Relaxed point defects in Cd8Te7Se (F-43m)

Each is one defect in a periodic cell, named by the atoms that it adds and removes. Nearby atoms may have rearranged, and its site needn't be the most stable one. Unless it was free, the lattice is the bulk crystal's, which may come from another functional.

One interstitial Br atom (BrCd32Se4Te28, charge -1), relaxed in r2SCAN+rVV10:
65
Lattice="0 12.9314 0 -12.9314 0 0 0 0 12.9314" pbc="T T T"
Te -3.236 3.225 0.03
Te -9.704 9.696 0.028
Cd -4.896 1.456 1.509
Cd -1.461 4.89 1.511
Cd -11.47 8.036 1.507
Cd -8.04 11.471 1.51
Cd -11.317 1.614 1.598
Cd -8.079 4.85 1.645
Cd -1.619 11.311 1.598
Cd -4.858 8.073 1.661
Te -3.181 0.014 3.231
Te -6.439 3.018 3.199
Te -0.015 3.181 3.232
Te -3.01 6.445 3.207
Te -9.913 6.49 3.2
Te -12.912 9.75 3.23
Te -6.488 9.921 3.207
Te -9.749 12.917 3.231
Br -6.465 6.467 3.359
Cd -1.538 1.544 4.925
Cd -8.108 1.57 4.851
Cd -11.362 4.821 4.851
Cd -4.867 4.891 4.906
Cd -8.038 8.059 4.906
Cd -1.551 8.12 4.859
Cd -11.383 11.393 4.926
Cd -4.812 11.375 4.86
Te -6.468 0.002 6.506
Te -9.684 3.247 6.476
Te -3.216 3.212 6.473
Te -12.93 6.462 6.506
Te -9.716 9.713 6.471
Te -3.25 9.679 6.481
Se -0.004 12.926 6.489
Se -6.461 6.468 6.677
Cd -11.359 1.572 7.995
Cd -1.571 11.359 8.003
Cd -4.836 1.615 8.099
Cd -1.611 4.839 8.095
Cd -8.02 4.909 8.086
Cd -4.904 8.024 8.097
Cd -11.316 8.096 8.097
Cd -8.092 11.32 8.094
Te -9.722 0.015 9.691
Te -12.915 3.209 9.692
Te -6.479 3.192 9.708
Te -9.739 6.45 9.705
Te -3.193 6.472 9.712
Te -6.457 9.738 9.709
Te -0.021 9.714 9.698
Te -3.217 12.91 9.698
Cd -1.634 1.638 11.313
Cd -4.821 4.821 11.269
Cd -8.11 8.11 11.264
Cd -11.294 11.298 11.313
Cd -8.044 1.561 11.359
Cd -11.37 4.887 11.36
Cd -1.56 8.043 11.368
Cd -4.886 11.369 11.367
Te -6.473 6.461 12.782
Se -6.471 12.927 12.85
Te -9.706 3.223 12.915
Se -0.003 6.459 12.851
Te -3.242 9.688 12.927
Te -0.007 12.925 12.905

One interstitial Br atom (BrCd32Se4Te28, charge +1), relaxed in r2SCAN+rVV10:
65
Lattice="0 12.9314 0 -12.9314 0 0 0 0 12.9314" pbc="T T T"
Te -9.751 3.224 0.005
Te -6.522 6.508 0.004
Se -6.469 12.93 0.008
Te -0.007 0.062 0.06
Cd -2.009 5.418 1.05
Cd -11.409 8.086 1.529
Cd -7.952 11.274 1.48
Cd -4.922 1.557 1.574
Cd -8.095 4.826 1.588
Cd -4.874 8.123 1.619
Cd -1.65 11.342 1.616
Cd -11.068 1.425 1.667
Br -1.228 3.038 2.111
Te -6.511 3.2 3.225
Te -9.676 6.546 3.156
Te -0.02 9.717 3.218
Te -3.227 0.034 3.273
Te -3.292 6.477 3.256
Te -6.468 9.693 3.259
Te -9.572 12.69 3.294
Te -12.291 2.788 3.962
Cd -8.086 1.555 4.846
Cd -1.667 8.159 4.819
Cd -4.864 11.346 4.843
Cd -4.952 4.848 4.873
Cd -8.003 8.02 4.909
Cd -11.254 5.22 4.965
Cd -11.38 11.292 4.958
Cd -1.564 1.319 5.189
Te -9.826 3.151 6.399
Te -3.243 3.209 6.427
Se -6.506 6.397 6.434
Te -0.118 6.562 6.545
Te -9.687 9.637 6.487
Te -3.309 9.687 6.479
Te -6.474 12.925 6.509
Se -12.91 12.717 6.64
Cd -8.106 4.861 7.933
Cd -4.984 7.986 7.973
Cd -11.399 1.475 8.076
Cd -4.833 1.618 8.099
Cd -1.673 4.81 8.094
Cd -11.314 8.094 8.142
Cd -8.092 11.285 8.096
Cd -1.654 11.26 8.116
Te -6.595 3.192 9.619
Te -0.026 3.203 9.681
Te -9.728 6.38 9.679
Te -3.272 6.495 9.664
Te -12.923 9.715 9.743
Te -6.464 9.666 9.696
Te -9.685 12.92 9.729
Te -3.255 12.913 9.733
Cd -5.072 4.957 11.128
Cd -1.65 1.642 11.33
Cd -11.425 4.867 11.347
Cd -8.143 8.075 11.253
Cd -1.616 8.095 11.305
Cd -8.043 1.547 11.411
Cd -11.35 11.375 11.353
Cd -4.951 11.374 11.368
Te -3.483 3.268 12.74
Se -12.925 6.56 12.818
Te -9.724 9.697 12.897
Te -3.26 9.719 12.922

One interstitial Br atom (BrCd32Se4Te28, atomic moments summing to 0.7 μB), relaxed in r2SCAN+rVV10:
65
Lattice="0 12.9314 0 -12.9314 0 0 0 0 12.9314" pbc="T T T"
Te -9.771 3.222 0.022
Te -6.545 6.512 0.002
Te -9.746 9.706 0.009
Se -6.482 12.925 0.009
Cd -2.003 5.257 1.082
Cd -4.909 1.607 1.519
Cd -7.943 11.271 1.511
Cd -8.111 4.829 1.606
Cd -11.431 8.058 1.551
Cd -4.854 8.083 1.61
Cd -1.645 11.347 1.61
Cd -11.221 1.503 1.685
Br -1.122 2.958 1.978
Te -3.261 0.04 3.233
Te -6.509 3.205 3.228
Te -9.716 6.508 3.193
Te -3.27 6.455 3.249
Te -0.009 9.741 3.233
Te -9.568 12.729 3.243
Te -6.46 9.649 3.251
Te -12.105 2.553 4.207
Cd -1.65 8.141 4.81
Cd -4.869 11.339 4.813
Cd -8.131 1.593 4.86
Cd -4.959 4.87 4.881
Cd -8.038 8.017 4.907
Cd -11.261 5.059 4.963
Cd -11.372 11.374 4.957
Cd -1.589 1.398 5.08
Te -3.262 3.222 6.439
Se -6.474 6.462 6.44
Te -0.087 6.528 6.504
Te -9.7 9.664 6.477
Te -3.28 9.712 6.453
Te -6.48 12.919 6.474
Te -9.634 3.26 6.566
Se -0.017 12.743 6.645
Cd -11.372 1.525 8.007
Cd -7.995 4.968 8.04
Cd -4.947 8.048 7.97
Cd -4.837 1.595 8.087
Cd -1.658 4.822 8.087
Cd -11.311 8.081 8.108
Cd -8.092 11.304 8.091
Cd -1.618 11.26 8.119
Te -6.601 3.141 9.633
Te -3.281 6.507 9.648
Te -0.021 3.205 9.679
Te -9.732 6.426 9.718
Te -6.477 9.679 9.701
Te -0.002 9.659 9.738
Te -9.716 12.918 9.712
Te -3.247 12.904 9.726
Cd -5.133 4.987 11.07
Cd -1.675 1.668 11.343
Cd -8.16 8.119 11.292
Cd -1.629 8.064 11.337
Cd -11.352 11.332 11.32
Cd -8.082 1.527 11.427
Cd -11.438 4.883 11.366
Cd -4.955 11.387 11.366
Te -3.576 3.305 12.628
Te -0.014 0.02 12.93
Se -0.027 6.538 12.854
Te -3.271 9.719 12.925
